Relaxed structures from a DFT study of the aqueous cleavage of the Zr-N bond of Zr(OH)3-NHZr(OH)3 (a cluster model of the oxidised surface of a nitride of Zr) by H2O2 (keeping its O-O bond); 3 further explicit waters

They can include metastable forms and fragments. Learned potentials proposed many of the starting structures.

The reactants' complex (15 H, 1 N, 11 O and 2 Zr atoms, singlet), relaxed in B3LYP-D4 in a continuum of water:
29
pbc="F F F"
O 3.447 0.931 0.029
Zr 1.993 -0.302 -0.585
O 2.994 -2.006 -0.272
O 2.055 -0.102 -2.596
N 0.956 -0.341 1.487
Zr -1.241 -0.04 1.703
O -1.771 -0.119 3.604
O -0.7 1.969 1.483
O -1.299 -2.035 1.094
O -1.926 -0.201 -2.258
O -1.279 1.001 -2.71
O 0.149 -1.605 -1.069
O -2.596 0.313 0.195
O 0.602 1.523 -0.773
H 3.54 1.891 -0.016
H 2.791 -2.931 -0.465
H 1.332 0.152 -3.186
H 1.45 0.363 2.044
H -2.566 0.187 4.064
H -0.097 2.381 2.119
H -0.908 -2.735 1.637
H -2.208 0.022 -1.302
H 1.216 -1.246 1.894
H -0.388 -1.912 -0.276
H -2.019 1.574 -2.982
H -3.047 1.171 0.203
H -0.517 -1.173 -1.652
H -0.086 1.447 -1.473
H 0.124 1.822 0.058

The products' complex (15 H, 1 N, 11 O and 2 Zr atoms, singlet), relaxed in B3LYP-D4 in a continuum of water:
29
pbc="F F F"
O -2.137 -0.002 0.022
Zr -1.044 -1.672 -0.043
O 0.201 -0.791 -1.652
O 0.469 -2.959 0.338
N -2.135 -2.445 1.896
Zr 0.407 2.823 -0.537
O 2.346 2.181 -0.314
O 0.53 4.778 -0.88
O -0.184 1.752 -2.162
O 0.046 2.168 1.396
O -1.221 2.533 0.702
O 2.771 -0.367 -1.152
O 0.18 -0.437 1.488
O -2.237 -2.813 -1.171
H -1.902 0.915 0.291
H -0.023 0.151 -1.923
H 1.294 -2.92 0.838
H -2.075 -3.462 2.001
H 2.754 2.171 0.564
H 0.823 5.488 -0.291
H -0.04 2.055 -3.071
H -1.735 -2.04 2.748
H 3.11 -0.856 -0.387
H -2.143 -3.746 -1.409
H 2.655 0.57 -0.832
H 0.13 0.572 1.474
H 1.186 -0.761 -1.473
H -3.131 -2.209 1.902
H 1.107 -0.675 1.637

An intermediate (15 H, 1 N, 11 O and 2 Zr atoms, singlet), relaxed in B3LYP-D4 in a continuum of water:
29
pbc="F F F"
O 1.571 2.157 0.118
Zr 0.037 1.796 -1.149
O 1.181 0.701 -2.479
O -0.703 3.055 -2.517
N -1.015 -0.091 -0.69
Zr -0.702 -1.122 1.392
O 1.485 -0.327 1.16
O -2.179 -2.496 1.121
O 0.052 -1.871 3.115
O -1.012 0.919 2.217
O -2.213 0.079 2.141
O 2.221 -1.409 -1.226
O -1.28 2.554 0.343
O 0.313 -2.732 0.076
H -0.293 -3.279 -0.448
H 0.882 0.41 -3.353
H -1.179 3.872 -2.31
H -0.823 -0.79 -1.411
H 1.573 0.647 0.99
H -3.08 -2.306 1.419
H 0.929 -1.695 3.483
H -2.028 0.064 -0.715
H 1.696 2.976 0.619
H 3.064 -1.697 -1.606
H -2.218 2.703 0.156
H -1.16 1.656 1.466
H 1.967 -0.732 0.4
H 1.024 -2.403 -0.538
H 1.89 -0.637 -1.774

An intermediate (15 H, 1 N, 11 O and 2 Zr atoms, singlet), relaxed in B3LYP-D4 in a continuum of water:
29
pbc="F F F"
O 1.462 2.088 0.26
Zr 0.157 1.723 -1.234
O 1.471 0.813 -2.469
O -0.669 3.007 -2.499
N -0.896 -0.145 -0.862
Zr -0.894 -1.192 1.282
O 0.655 -2.52 0.172
O -2.081 -2.726 0.597
O -0.459 -2.114 3.053
O -1.524 0.663 2.037
O -2.662 -0.219 1.689
O 2.557 -1.362 -1.261
O -1.407 2.465 0.248
O 1.164 -0.155 1.656
H 1.959 -0.696 1.534
H 1.378 0.63 -3.415
H -1.025 3.889 -2.317
H -0.606 -0.861 -1.533
H 1.379 -2.088 -0.373
H -3.044 -2.649 0.64
H 0.228 -1.803 3.658
H -1.901 -0.012 -1.018
H 1.477 2.897 0.795
H 3.276 -1.041 -0.696
H -2.292 2.678 -0.084
H -1.519 1.787 1.018
H 0.273 -3.221 -0.378
H 1.348 0.716 1.204
H 2.194 -0.552 -1.707

An intermediate (15 H, 1 N, 11 O and 2 Zr atoms, singlet), relaxed in B3LYP-D4 in a continuum of water:
29
pbc="F F F"
O 2.288 1.781 -1.662
Zr 1.762 0.141 -0.637
O 0.7 -0.725 -2.148
O 3.436 -0.968 -0.654
N 0.055 1.09 0.442
Zr -2.206 0.491 0.265
O -2.619 1.855 1.693
O -4.064 -0.319 0.29
O -1.415 -1.219 1.282
O -1.671 -2.512 -0.955
O -1.709 -1.158 -1.45
O 2.894 1.102 1.211
O -2.253 1.585 -1.429
O 1.128 -1.394 0.951
H 2.814 2.547 -1.394
H 1.055 -1.363 -2.784
H 3.864 -1.494 0.036
H 0.074 2.087 0.206
H -2.044 2.589 1.95
H -4.405 -1.164 0.611
H -1.858 -1.514 2.091
H -1.568 -2.321 0.023
H 0.219 1.052 1.453
H 2.638 1.986 1.52
H -0.754 -1.008 -1.795
H -1.771 1.456 -2.257
H 3.863 1.11 1.154
H 1.412 -2.311 0.821
H 0.134 -1.405 1.166

A reactant or product on its own (4 H, 5 O and 1 Zr atoms, singlet), relaxed in B3LYP-D4 in a continuum of water:
10
pbc="F F F"
O 1.615 0.745 0.974
O 0.43 1.603 0.81
Zr -0.271 -0.184 0.03
O -1.931 0.523 -0.792
O 0.733 -1.149 -1.386
O -0.826 -1.509 1.397
H 2.258 1.099 0.328
H -2.092 1.011 -1.612
H 1.47 -0.813 -1.916
H -1.385 -1.325 2.167
